Relaxed structures from a DFT study of an adlayer of CH3 on Al-terminated γ-TiAl(110)

They can include metastable forms and reference structures, such as a clean host or a free molecule. Learned potentials proposed many of the starting structures, and made any amorphous part.

A slab (Al48CH3Ti36), relaxed in rev-vdW-DF2 with the first 48 atoms held:
88
Lattice="12.1905 0 0 -4.0635 11.2331 0 0 0 25" pbc="T T F"
Al 0 1.404 6
Al 4.064 1.404 6
Al 8.127 1.404 6
Al 0 4.212 6
Al 4.064 4.212 6
Al 8.127 4.212 6
Al 0 7.021 6
Al 4.064 7.021 6
Al 8.127 7.021 6
Al 0 9.829 6
Al 4.064 9.829 6
Al 8.127 9.829 6
Ti 2.032 0 7.404
Ti 6.095 0 7.404
Ti 10.159 0 7.404
Ti 2.032 2.808 7.404
Ti 6.095 2.808 7.404
Ti 10.159 2.808 7.404
Ti -2.032 5.617 7.404
Ti 2.032 5.617 7.404
Ti 6.095 5.617 7.404
Ti -2.032 8.425 7.404
Ti 2.032 8.425 7.404
Ti 6.095 8.425 7.404
Al 0 1.404 8.808
Al 4.064 1.404 8.808
Al 8.127 1.404 8.808
Al 0 4.212 8.808
Al 4.064 4.212 8.808
Al 8.127 4.212 8.808
Al 0 7.021 8.808
Al 4.064 7.021 8.808
Al 8.127 7.021 8.808
Al 0 9.829 8.808
Al 4.064 9.829 8.808
Al 8.127 9.829 8.808
Ti 2.032 0 10.212
Ti 6.095 0 10.212
Ti 10.159 0 10.212
Ti 2.032 2.808 10.212
Ti 6.095 2.808 10.212
Ti 10.159 2.808 10.212
Ti -2.032 5.617 10.212
Ti 2.032 5.617 10.212
Ti 6.095 5.617 10.212
Ti -2.032 8.425 10.212
Ti 2.032 8.425 10.212
Ti 6.095 8.425 10.212
Al 0 1.404 11.637
Al 4.056 1.404 11.644
Al 8.135 1.405 11.645
Al 0.001 4.225 11.621
Al 4.062 4.204 11.638
Al 8.128 4.204 11.638
Al 0.004 7.027 11.632
Al 4.064 7.021 11.633
Al 8.123 7.014 11.632
Al -0.001 9.837 11.638
Al 4.066 9.838 11.639
Al 8.125 9.816 11.621
Ti 1.998 2.813 13.046
Ti 10.195 2.812 13.049
Ti 2.043 5.623 13.038
Ti 6.089 5.603 13.048
Ti 10.153 5.619 13.037
Ti -2.027 8.421 13.037
Ti 2.038 8.439 13.048
Ti 6.084 8.42 13.038
Ti -2.066 11.229 13.044
Ti 6.132 11.23 13.049
Ti 6.094 0.011 13.072
Ti 6.094 2.797 13.072
Al 0.002 4.254 14.336
Al 8.124 9.788 14.338
Al 4.005 1.403 14.386
Al 8.183 1.406 14.385
Al 4.048 4.202 14.369
Al 8.141 4.205 14.368
Al 0.005 7.031 14.357
Al 4.064 7.021 14.367
Al 8.122 7.011 14.357
Al -0.015 9.836 14.368
Al 4.079 9.841 14.369
Al 0.009 1.407 14.735
C 0.017 1.367 16.733
H 0.812 0.698 17.102
H 11.242 0.995 17.111
H 0.19 2.366 17.165

A slab (Al48CH3Ti36), relaxed in rev-vdW-DF2 with the first 48 atoms held:
88
Lattice="12.1905 0 0 -4.0635 11.2331 0 0 0 25" pbc="T T F"
Al 0 1.404 6
Al 4.064 1.404 6
Al 8.127 1.404 6
Al 0 4.212 6
Al 4.064 4.212 6
Al 8.127 4.212 6
Al 0 7.021 6
Al 4.064 7.021 6
Al 8.127 7.021 6
Al 0 9.829 6
Al 4.064 9.829 6
Al 8.127 9.829 6
Ti 2.032 0 7.404
Ti 6.095 0 7.404
Ti 10.159 0 7.404
Ti 2.032 2.808 7.404
Ti 6.095 2.808 7.404
Ti 10.159 2.808 7.404
Ti -2.032 5.617 7.404
Ti 2.032 5.617 7.404
Ti 6.095 5.617 7.404
Ti -2.032 8.425 7.404
Ti 2.032 8.425 7.404
Ti 6.095 8.425 7.404
Al 0 1.404 8.808
Al 4.064 1.404 8.808
Al 8.127 1.404 8.808
Al 0 4.212 8.808
Al 4.064 4.212 8.808
Al 8.127 4.212 8.808
Al 0 7.021 8.808
Al 4.064 7.021 8.808
Al 8.127 7.021 8.808
Al 0 9.829 8.808
Al 4.064 9.829 8.808
Al 8.127 9.829 8.808
Ti 2.032 0 10.212
Ti 6.095 0 10.212
Ti 10.159 0 10.212
Ti 2.032 2.808 10.212
Ti 6.095 2.808 10.212
Ti 10.159 2.808 10.212
Ti -2.032 5.617 10.212
Ti 2.032 5.617 10.212
Ti 6.095 5.617 10.212
Ti -2.032 8.425 10.212
Ti 2.032 8.425 10.212
Ti 6.095 8.425 10.212
Al 0.013 1.431 11.606
Al 4.064 1.402 11.637
Al 0.003 4.237 11.63
Al 4.067 4.224 11.64
Al 8.108 4.176 11.628
Al 0.001 7.029 11.639
Al 8.126 6.994 11.605
Al -0.002 9.827 11.649
Al 8.15 9.829 11.598
Al 8.109 1.366 11.661
Al 4.059 7.052 11.659
Al 4.056 9.829 11.667
Ti 2.002 0.038 13.009
Ti 10.289 0.007 13.009
Ti 10.168 2.791 13.032
Ti 2.018 2.868 13.014
Ti 6.111 5.596 13.038
Ti 10.101 5.58 13.01
Ti -2.073 8.386 13.013
Ti 6.213 8.42 13.006
Ti 6.073 2.737 13.08
Ti 2.046 5.697 13.08
Ti 1.962 8.48 13.246
Ti 1.94 11.174 13.248
Al -0.014 4.236 14.346
Al 4.308 9.835 14.303
Al 0.036 1.445 14.357
Al 8.189 1.357 14.355
Al 3.93 1.46 14.363
Al 4.059 4.238 14.364
Al 8.118 4.159 14.361
Al -0.133 6.968 14.35
Al 8.139 6.983 14.361
Al 4.149 7.057 14.362
Al -0.32 9.823 14.417
Al 8.169 9.83 14.36
C 1.471 9.821 15.42
H 2.088 8.912 15.59
H 2.083 10.732 15.599
H 0.763 9.814 16.287

A slab (Al48CH3Ti36), relaxed in rev-vdW-DF2 with the first 48 atoms held:
88
Lattice="12.1905 0 0 -4.0635 11.2331 0 0 0 25" pbc="T T F"
Al 0 1.404 6
Al 4.064 1.404 6
Al 8.127 1.404 6
Al 0 4.212 6
Al 4.064 4.212 6
Al 8.127 4.212 6
Al 0 7.021 6
Al 4.064 7.021 6
Al 8.127 7.021 6
Al 0 9.829 6
Al 4.064 9.829 6
Al 8.127 9.829 6
Ti 2.032 0 7.404
Ti 6.095 0 7.404
Ti 10.159 0 7.404
Ti 2.032 2.808 7.404
Ti 6.095 2.808 7.404
Ti 10.159 2.808 7.404
Ti -2.032 5.617 7.404
Ti 2.032 5.617 7.404
Ti 6.095 5.617 7.404
Ti -2.032 8.425 7.404
Ti 2.032 8.425 7.404
Ti 6.095 8.425 7.404
Al 0 1.404 8.808
Al 4.064 1.404 8.808
Al 8.127 1.404 8.808
Al 0 4.212 8.808
Al 4.064 4.212 8.808
Al 8.127 4.212 8.808
Al 0 7.021 8.808
Al 4.064 7.021 8.808
Al 8.127 7.021 8.808
Al 0 9.829 8.808
Al 4.064 9.829 8.808
Al 8.127 9.829 8.808
Ti 2.032 0 10.212
Ti 6.095 0 10.212
Ti 10.159 0 10.212
Ti 2.032 2.808 10.212
Ti 6.095 2.808 10.212
Ti 10.159 2.808 10.212
Ti -2.032 5.617 10.212
Ti 2.032 5.617 10.212
Ti 6.095 5.617 10.212
Ti -2.032 8.425 10.212
Ti 2.032 8.425 10.212
Ti 6.095 8.425 10.212
Al -0.016 1.39 11.619
Al 8.142 1.392 11.619
Al -0.016 4.223 11.618
Al 4.062 4.2 11.624
Al 8.144 4.226 11.619
Al 0.002 7.027 11.635
Al 4.06 7.005 11.645
Al 8.127 7.025 11.637
Al 0.003 9.842 11.643
Al 4.062 9.82 11.635
Al 8.126 9.823 11.636
Al 4.066 1.425 11.651
Ti 6.105 0.012 13.049
Ti 1.92 2.81 12.984
Ti 6.207 2.816 12.985
Ti 10.16 2.807 13.034
Ti -2.027 5.63 13.041
Ti 2.032 8.422 13.047
Ti 6.091 11.216 13.04
Ti 2.027 0.013 13.051
Ti 2.019 5.599 13.059
Ti 6.102 5.598 13.061
Ti -2.02 8.43 13.052
Ti 6.083 8.415 13.054
Al 4.059 4.18 14.348
Al -0.01 1.395 14.367
Al 4.064 1.445 14.411
Al 8.136 1.399 14.369
Al -0.016 4.213 14.373
Al 8.146 4.217 14.371
Al 0.001 7.024 14.37
Al 4.055 6.995 14.378
Al 8.132 7.024 14.366
Al 4.058 9.825 14.368
Al 8.126 9.824 14.363
Al 0.009 9.854 14.375
C 4.088 2.668 16.155
H 4.002 3.744 16.433
H 5.029 2.343 16.626
H 3.218 2.215 16.659

A slab (Al48CH3Ti36), relaxed in rev-vdW-DF2 with the first 48 atoms held:
88
Lattice="12.1905 0 0 -4.0635 11.2331 0 0 0 25" pbc="T T F"
Al 0 1.404 6
Al 4.064 1.404 6
Al 8.127 1.404 6
Al 0 4.212 6
Al 4.064 4.212 6
Al 8.127 4.212 6
Al 0 7.021 6
Al 4.064 7.021 6
Al 8.127 7.021 6
Al 0 9.829 6
Al 4.064 9.829 6
Al 8.127 9.829 6
Ti 2.032 0 7.404
Ti 6.095 0 7.404
Ti 10.159 0 7.404
Ti 2.032 2.808 7.404
Ti 6.095 2.808 7.404
Ti 10.159 2.808 7.404
Ti -2.032 5.617 7.404
Ti 2.032 5.617 7.404
Ti 6.095 5.617 7.404
Ti -2.032 8.425 7.404
Ti 2.032 8.425 7.404
Ti 6.095 8.425 7.404
Al 0 1.404 8.808
Al 4.064 1.404 8.808
Al 8.127 1.404 8.808
Al 0 4.212 8.808
Al 4.064 4.212 8.808
Al 8.127 4.212 8.808
Al 0 7.021 8.808
Al 4.064 7.021 8.808
Al 8.127 7.021 8.808
Al 0 9.829 8.808
Al 4.064 9.829 8.808
Al 8.127 9.829 8.808
Ti 2.032 0 10.212
Ti 6.095 0 10.212
Ti 10.159 0 10.212
Ti 2.032 2.808 10.212
Ti 6.095 2.808 10.212
Ti 10.159 2.808 10.212
Ti -2.032 5.617 10.212
Ti 2.032 5.617 10.212
Ti 6.095 5.617 10.212
Ti -2.032 8.425 10.212
Ti 2.032 8.425 10.212
Ti 6.095 8.425 10.212
Al -0.002 1.39 11.626
Al 4.081 1.417 11.619
Al 8.111 1.416 11.618
Al -0.003 4.196 11.645
Al 4.064 4.217 11.637
Al 8.129 4.219 11.635
Al -0.002 7.012 11.635
Al 4.063 7.015 11.636
Al 8.13 7.035 11.643
Al 0.016 9.817 11.619
Al 4.047 9.814 11.618
Al 8.13 9.85 11.65
Ti 2.146 0.007 12.985
Ti 10.045 0.001 12.983
Ti 6.1 2.822 13.04
Ti -2.032 5.614 13.047
Ti -2.022 8.437 13.05
Ti 2.028 8.408 13.04
Ti 2.034 11.232 13.034
Ti 2.038 2.789 13.061
Ti 10.146 2.791 13.058
Ti 2.019 5.606 13.054
Ti 6.106 5.622 13.052
Ti 6.089 8.438 13.052
Al -0.006 1.37 14.35
Al 4.084 1.409 14.372
Al 8.111 1.405 14.373
Al -0.01 4.186 14.378
Al 4.068 4.215 14.366
Al 8.129 4.216 14.369
Al -0.005 7.016 14.368
Al 4.062 7.015 14.363
Al 8.136 7.046 14.375
Al 0.011 9.824 14.369
Al 4.052 9.82 14.368
Al 8.125 9.869 14.406
C -4.012 11.107 16.146
H -0.144 0.931 16.439
H -3.039 10.858 16.596
H 7.361 10.571 16.662

A slab (Al48C4H12Ti36), relaxed in rev-vdW-DF2 with the first 48 atoms held:
100
Lattice="12.1905 0 0 -4.0635 11.2331 0 0 0 25" pbc="T T F"
Al 0 1.404 6
Al 4.064 1.404 6
Al 8.127 1.404 6
Al 0 4.212 6
Al 4.064 4.212 6
Al 8.127 4.212 6
Al 0 7.021 6
Al 4.064 7.021 6
Al 8.127 7.021 6
Al 0 9.829 6
Al 4.064 9.829 6
Al 8.127 9.829 6
Ti 2.032 0 7.404
Ti 6.095 0 7.404
Ti 10.159 0 7.404
Ti 2.032 2.808 7.404
Ti 6.095 2.808 7.404
Ti 10.159 2.808 7.404
Ti -2.032 5.617 7.404
Ti 2.032 5.617 7.404
Ti 6.095 5.617 7.404
Ti -2.032 8.425 7.404
Ti 2.032 8.425 7.404
Ti 6.095 8.425 7.404
Al 0 1.404 8.808
Al 4.064 1.404 8.808
Al 8.127 1.404 8.808
Al 0 4.212 8.808
Al 4.064 4.212 8.808
Al 8.127 4.212 8.808
Al 0 7.021 8.808
Al 4.064 7.021 8.808
Al 8.127 7.021 8.808
Al 0 9.829 8.808
Al 4.064 9.829 8.808
Al 8.127 9.829 8.808
Ti 2.032 0 10.212
Ti 6.095 0 10.212
Ti 10.159 0 10.212
Ti 2.032 2.808 10.212
Ti 6.095 2.808 10.212
Ti 10.159 2.808 10.212
Ti -2.032 5.617 10.212
Ti 2.032 5.617 10.212
Ti 6.095 5.617 10.212
Ti -2.032 8.425 10.212
Ti 2.032 8.425 10.212
Ti 6.095 8.425 10.212
Al 0.007 1.423 11.618
Al 4.064 1.384 11.619
Al 8.126 1.403 11.63
Al 4.069 4.207 11.622
Al 8.124 4.196 11.635
Al -0.001 7.02 11.63
Al 4.071 7.039 11.617
Al 8.128 7.001 11.619
Al -0.003 9.812 11.635
Al 8.132 9.823 11.622
Al -0.002 4.231 11.673
Al 4.061 9.847 11.673
Ti 10.184 0.059 13.019
Ti 2.036 2.809 12.997
Ti 6.088 5.595 13.023
Ti 2.057 5.676 13.018
Ti 6.1 8.426 12.996
Ti -2.04 11.211 13.023
Ti 6.063 2.742 13.072
Ti 10.175 2.833 13.106
Ti 10.123 5.596 13.113
Ti -2.064 8.358 13.073
Ti 2.049 8.449 13.106
Ti 1.996 11.213 13.113
Al 0.101 1.41 14.321
Al 3.97 1.41 14.339
Al 8.155 1.373 14.312
Al 0.029 6.989 14.312
Al 4.164 7.027 14.321
Al 8.034 7.027 14.338
Al 4.037 4.215 14.355
Al 7.957 4.185 14.387
Al -0.17 9.802 14.387
Al 8.1 9.832 14.355
Al 0.982 4.225 15.037
C 9.954 4.205 15.03
C 1.827 9.821 15.03
Al 5.042 9.842 15.036
H 10.633 3.284 15.056
H -1.581 5.143 15.054
H 2.505 8.9 15.056
H 2.484 10.759 15.054
H 9.599 4.202 16.079
H 1.473 9.819 16.079
C 0.569 4.232 16.983
C 4.623 9.833 16.98
H 0.154 3.275 17.336
H -0.124 5.037 17.273
H 4.06 8.941 17.294
H 4.066 10.726 17.304
H 1.515 4.403 17.525
H 5.581 9.826 17.528

A slab (Al48C4H12Ti36), relaxed in rev-vdW-DF2 with the first 48 atoms held:
100
Lattice="12.1905 0 0 -4.0635 11.2331 0 0 0 25" pbc="T T F"
Al 0 1.404 6
Al 4.064 1.404 6
Al 8.127 1.404 6
Al 0 4.212 6
Al 4.064 4.212 6
Al 8.127 4.212 6
Al 0 7.021 6
Al 4.064 7.021 6
Al 8.127 7.021 6
Al 0 9.829 6
Al 4.064 9.829 6
Al 8.127 9.829 6
Ti 2.032 0 7.404
Ti 6.095 0 7.404
Ti 10.159 0 7.404
Ti 2.032 2.808 7.404
Ti 6.095 2.808 7.404
Ti 10.159 2.808 7.404
Ti -2.032 5.617 7.404
Ti 2.032 5.617 7.404
Ti 6.095 5.617 7.404
Ti -2.032 8.425 7.404
Ti 2.032 8.425 7.404
Ti 6.095 8.425 7.404
Al 0 1.404 8.808
Al 4.064 1.404 8.808
Al 8.127 1.404 8.808
Al 0 4.212 8.808
Al 4.064 4.212 8.808
Al 8.127 4.212 8.808
Al 0 7.021 8.808
Al 4.064 7.021 8.808
Al 8.127 7.021 8.808
Al 0 9.829 8.808
Al 4.064 9.829 8.808
Al 8.127 9.829 8.808
Ti 2.032 0 10.212
Ti 6.095 0 10.212
Ti 10.159 0 10.212
Ti 2.032 2.808 10.212
Ti 6.095 2.808 10.212
Ti 10.159 2.808 10.212
Ti -2.032 5.617 10.212
Ti 2.032 5.617 10.212
Ti 6.095 5.617 10.212
Ti -2.032 8.425 10.212
Ti 2.032 8.425 10.212
Ti 6.095 8.425 10.212
Al 0.02 1.426 11.615
Al 4.059 1.395 11.646
Al 8.116 1.381 11.64
Al 0.009 4.239 11.634
Al 4.066 4.23 11.628
Al 8.121 4.17 11.613
Al -0.009 7.028 11.645
Al 4.077 7.038 11.642
Al 8.126 7.005 11.608
Al -0.006 9.808 11.63
Al 8.135 9.843 11.601
Al 4.058 9.831 11.694
Ti 2.026 0.013 13.023
Ti 10.207 0.026 13.009
Ti 10.199 2.807 13.025
Ti 2.05 2.855 13.026
Ti 6.162 5.58 13.012
Ti 10.09 5.602 13.025
Ti -2.12 8.398 13.048
Ti 6.168 8.418 12.998
Ti 6.047 2.753 13.058
Ti 2.041 5.693 13.083
Ti 2.027 8.437 13.142
Ti 1.956 11.193 13.114
Al 8.188 1.374 14.328
Al 8.116 4.123 14.32
Al 4.081 4.266 14.327
Al 8.117 9.865 14.343
Al 0.062 1.432 14.354
Al 0 4.242 14.351
Al -0.134 6.992 14.361
Al 4.232 7.041 14.352
Al -0.201 9.776 14.358
Al 3.869 1.439 14.696
Al 8.101 7.01 14.725
C 1.77 9.852 15.05
H 2.46 8.939 15.088
Al 5.134 9.818 15.07
H 2.422 10.794 15.066
H 1.411 9.863 16.098
C 4.046 1.283 16.686
C 8.074 6.931 16.722
H 5.105 1.249 16.992
C 4.786 9.812 17.02
H 3.538 0.388 17.083
H 7.152 6.441 17.076
H 8.933 6.352 17.099
H 3.587 2.16 17.171
H 8.121 7.934 17.177
H 3.727 9.666 17.28
H 5.359 8.994 17.486
H 5.115 10.76 17.476

A slab (Al48C4H12Ti36), relaxed in rev-vdW-DF2 with the first 48 atoms held:
100
Lattice="12.1905 0 0 -4.0635 11.2331 0 0 0 25" pbc="T T F"
Al 0 1.404 6
Al 4.064 1.404 6
Al 8.127 1.404 6
Al 0 4.212 6
Al 4.064 4.212 6
Al 8.127 4.212 6
Al 0 7.021 6
Al 4.064 7.021 6
Al 8.127 7.021 6
Al 0 9.829 6
Al 4.064 9.829 6
Al 8.127 9.829 6
Ti 2.032 0 7.404
Ti 6.095 0 7.404
Ti 10.159 0 7.404
Ti 2.032 2.808 7.404
Ti 6.095 2.808 7.404
Ti 10.159 2.808 7.404
Ti -2.032 5.617 7.404
Ti 2.032 5.617 7.404
Ti 6.095 5.617 7.404
Ti -2.032 8.425 7.404
Ti 2.032 8.425 7.404
Ti 6.095 8.425 7.404
Al 0 1.404 8.808
Al 4.064 1.404 8.808
Al 8.127 1.404 8.808
Al 0 4.212 8.808
Al 4.064 4.212 8.808
Al 8.127 4.212 8.808
Al 0 7.021 8.808
Al 4.064 7.021 8.808
Al 8.127 7.021 8.808
Al 0 9.829 8.808
Al 4.064 9.829 8.808
Al 8.127 9.829 8.808
Ti 2.032 0 10.212
Ti 6.095 0 10.212
Ti 10.159 0 10.212
Ti 2.032 2.808 10.212
Ti 6.095 2.808 10.212
Ti 10.159 2.808 10.212
Ti -2.032 5.617 10.212
Ti 2.032 5.617 10.212
Ti 6.095 5.617 10.212
Ti -2.032 8.425 10.212
Ti 2.032 8.425 10.212
Ti 6.095 8.425 10.212
Al -0.002 1.398 11.623
Al 4.069 1.42 11.601
Al 8.13 1.41 11.643
Al 4.067 4.234 11.623
Al 8.131 4.216 11.641
Al -0.003 6.999 11.626
Al 4.076 7.033 11.633
Al 0.004 9.817 11.6
Al 4.073 9.843 11.633
Al 8.124 9.81 11.639
Al -0.013 4.211 11.662
Al 8.115 7.007 11.69
Ti 6.028 0.02 13.002
Ti 2.029 2.806 12.979
Ti 2.025 5.629 13.035
Ti -2.013 8.397 13.012
Ti 2.031 8.448 13.018
Ti -1.967 11.223 12.956
Ti 6.038 2.835 13.067
Ti 10.191 2.784 13.111
Ti 6.067 5.645 13.139
Ti 10.134 5.575 13.108
Ti 6.066 8.43 13.118
Ti 6.116 11.231 13.088
Al 0.134 1.373 14.322
Al 4.029 1.406 14.333
Al 8.046 1.37 14.323
Al 8.027 4.131 14.341
Al 0.063 7.027 14.338
Al -0.007 9.817 14.321
Al 3.976 9.883 14.332
Al 8.246 9.858 14.325
Al 3.965 4.196 14.358
Al 3.887 7.045 14.393
H 10.627 3.189 15.028
C 9.982 4.148 15.032
Al 0.954 4.193 15.04
H -1.512 5.055 15.03
H 6.558 6.144 15.069
C 5.87 7.058 15.064
Al 9.061 7.276 15.078
H 6.513 8.001 15.087
H 9.675 4.144 16.096
H 5.526 7.042 16.116
C 0.537 4.162 16.985
C 8.688 6.895 16.993
H 8.081 5.991 17.158
H 0.027 3.24 17.304
H -0.071 5.022 17.308
H 1.494 4.215 17.533
H 9.649 6.747 17.515
H 8.177 7.738 17.484

A slab (Al48C4H12Ti36), relaxed in rev-vdW-DF2 with the first 48 atoms held:
100
Lattice="12.1905 0 0 -4.0635 11.2331 0 0 0 25" pbc="T T F"
Al 0 1.404 6
Al 4.064 1.404 6
Al 8.127 1.404 6
Al 0 4.212 6
Al 4.064 4.212 6
Al 8.127 4.212 6
Al 0 7.021 6
Al 4.064 7.021 6
Al 8.127 7.021 6
Al 0 9.829 6
Al 4.064 9.829 6
Al 8.127 9.829 6
Ti 2.032 0 7.404
Ti 6.095 0 7.404
Ti 10.159 0 7.404
Ti 2.032 2.808 7.404
Ti 6.095 2.808 7.404
Ti 10.159 2.808 7.404
Ti -2.032 5.617 7.404
Ti 2.032 5.617 7.404
Ti 6.095 5.617 7.404
Ti -2.032 8.425 7.404
Ti 2.032 8.425 7.404
Ti 6.095 8.425 7.404
Al 0 1.404 8.808
Al 4.064 1.404 8.808
Al 8.127 1.404 8.808
Al 0 4.212 8.808
Al 4.064 4.212 8.808
Al 8.127 4.212 8.808
Al 0 7.021 8.808
Al 4.064 7.021 8.808
Al 8.127 7.021 8.808
Al 0 9.829 8.808
Al 4.064 9.829 8.808
Al 8.127 9.829 8.808
Ti 2.032 0 10.212
Ti 6.095 0 10.212
Ti 10.159 0 10.212
Ti 2.032 2.808 10.212
Ti 6.095 2.808 10.212
Ti 10.159 2.808 10.212
Ti -2.032 5.617 10.212
Ti 2.032 5.617 10.212
Ti 6.095 5.617 10.212
Ti -2.032 8.425 10.212
Ti 2.032 8.425 10.212
Ti 6.095 8.425 10.212
Al 0.019 1.425 11.615
Al 4.059 1.394 11.647
Al 8.116 1.381 11.638
Al 0.009 4.238 11.633
Al 4.066 4.23 11.628
Al 8.121 4.17 11.612
Al -0.009 7.028 11.645
Al 4.076 7.037 11.64
Al 8.126 7.005 11.608
Al -0.005 9.809 11.631
Al 8.134 9.843 11.602
Al 4.058 9.831 11.694
Ti 2.025 0.012 13.025
Ti 10.205 0.027 13.011
Ti 10.2 2.808 13.024
Ti 2.049 2.853 13.026
Ti 6.163 5.579 13.012
Ti 10.092 5.603 13.024
Ti -2.12 8.4 13.049
Ti 6.165 8.416 12.999
Ti 6.047 2.754 13.057
Ti 2.038 5.691 13.082
Ti 2.029 8.436 13.142
Ti 1.96 11.194 13.115
Al 8.187 1.379 14.323
Al 8.116 4.124 14.319
Al 4.08 4.264 14.326
Al 4.229 7.035 14.348
Al 8.111 9.865 14.344
Al 0.06 1.432 14.355
Al -0.001 4.241 14.351
Al -0.134 6.993 14.361
Al -0.199 9.776 14.359
Al 3.872 1.439 14.696
Al 8.105 7.008 14.723
Al 5.083 9.818 15.046
H 2.459 8.934 15.084
C 1.772 9.851 15.051
H 2.425 10.793 15.065
H 1.423 9.861 16.102
C 4.051 1.276 16.686
C 8.086 6.936 16.721
H 5.109 1.233 16.991
C 4.666 9.791 16.986
H 3.537 0.384 17.08
H 8.887 6.279 17.096
H 7.122 6.541 17.082
H 3.599 2.155 17.175
H 8.234 7.932 17.171
H 3.835 9.117 17.244
H 4.437 10.79 17.387
H 5.562 9.416 17.511

A slab (Al48C8H24Ti36), relaxed in rev-vdW-DF2 with the first 48 atoms held:
116
Lattice="12.1905 0 0 -4.0635 11.2331 0 0 0 25" pbc="T T F"
Al 0 1.404 6
Al 4.064 1.404 6
Al 8.127 1.404 6
Al 0 4.212 6
Al 4.064 4.212 6
Al 8.127 4.212 6
Al 0 7.021 6
Al 4.064 7.021 6
Al 8.127 7.021 6
Al 0 9.829 6
Al 4.064 9.829 6
Al 8.127 9.829 6
Ti 2.032 0 7.404
Ti 6.095 0 7.404
Ti 10.159 0 7.404
Ti 2.032 2.808 7.404
Ti 6.095 2.808 7.404
Ti 10.159 2.808 7.404
Ti -2.032 5.617 7.404
Ti 2.032 5.617 7.404
Ti 6.095 5.617 7.404
Ti -2.032 8.425 7.404
Ti 2.032 8.425 7.404
Ti 6.095 8.425 7.404
Al 0 1.404 8.808
Al 4.064 1.404 8.808
Al 8.127 1.404 8.808
Al 0 4.212 8.808
Al 4.064 4.212 8.808
Al 8.127 4.212 8.808
Al 0 7.021 8.808
Al 4.064 7.021 8.808
Al 8.127 7.021 8.808
Al 0 9.829 8.808
Al 4.064 9.829 8.808
Al 8.127 9.829 8.808
Ti 2.032 0 10.212
Ti 6.095 0 10.212
Ti 10.159 0 10.212
Ti 2.032 2.808 10.212
Ti 6.095 2.808 10.212
Ti 10.159 2.808 10.212
Ti -2.032 5.617 10.212
Ti 2.032 5.617 10.212
Ti 6.095 5.617 10.212
Ti -2.032 8.425 10.212
Ti 2.032 8.425 10.212
Ti 6.095 8.425 10.212
Al 0.027 1.448 11.646
Al 4.054 1.375 11.62
Al 8.118 1.394 11.617
Al 4.077 4.207 11.592
Al 8.119 4.172 11.615
Al -0.008 7.01 11.617
Al 8.118 6.991 11.62
Al 4.09 7.065 11.645
Al -0.008 9.789 11.614
Al 8.14 9.824 11.591
Al -0.001 4.244 11.681
Al 4.062 9.86 11.681
Ti 10.226 0.072 12.947
Ti 2.099 5.688 12.948
Ti 2.071 2.829 13.012
Ti 6.105 5.579 13
Ti 6.134 8.446 13.012
Ti -2.022 11.195 12.999
Ti 6.023 2.712 13.051
Ti 10.163 2.834 13.082
Ti 10.059 5.569 13.089
Ti -2.103 8.329 13.05
Ti 2.036 8.45 13.081
Ti 1.932 11.186 13.089
Al 8.148 1.338 14.282
Al 7.942 4.119 14.333
Al 4.068 4.225 14.277
Al 0.021 6.955 14.282
Al -0.184 9.735 14.332
Al 8.132 9.841 14.276
Al 0.415 1.396 14.739
Al 3.746 1.403 14.741
Al 4.473 7.014 14.738
Al 7.808 7.02 14.741
C 9.933 4.195 15.02
H -1.622 5.146 15.047
C 1.806 9.811 15.02
H 2.442 10.762 15.047
H 10.647 3.314 15.062
Al 1.17 4.306 15.069
H 2.521 8.93 15.061
Al 5.237 9.922 15.071
H 9.541 4.195 16.057
H 1.416 9.81 16.058
C -0.015 1.261 16.698
C 4.043 1.269 16.717
C 4.04 6.882 16.697
C 8.112 6.893 16.716
H 3.631 5.89 16.946
H 9.188 6.843 16.95
H 11.809 0.254 16.954
H 5.117 1.217 16.955
H 11.415 1.982 17.035
C 0.806 4.545 17.004
H 3.315 7.634 17.044
C 4.877 10.168 17.005
H 3.548 0.384 17.152
H 3.636 2.157 17.231
H 7.621 6.008 17.156
H 7.706 7.782 17.228
H 0.9 1.439 17.286
H -0.258 4.44 17.264
H 1.132 5.55 17.318
H 4.966 7.015 17.282
H 3.806 10.12 17.258
H 5.253 11.153 17.322
H 1.363 3.804 17.599
H 5.39 9.397 17.602
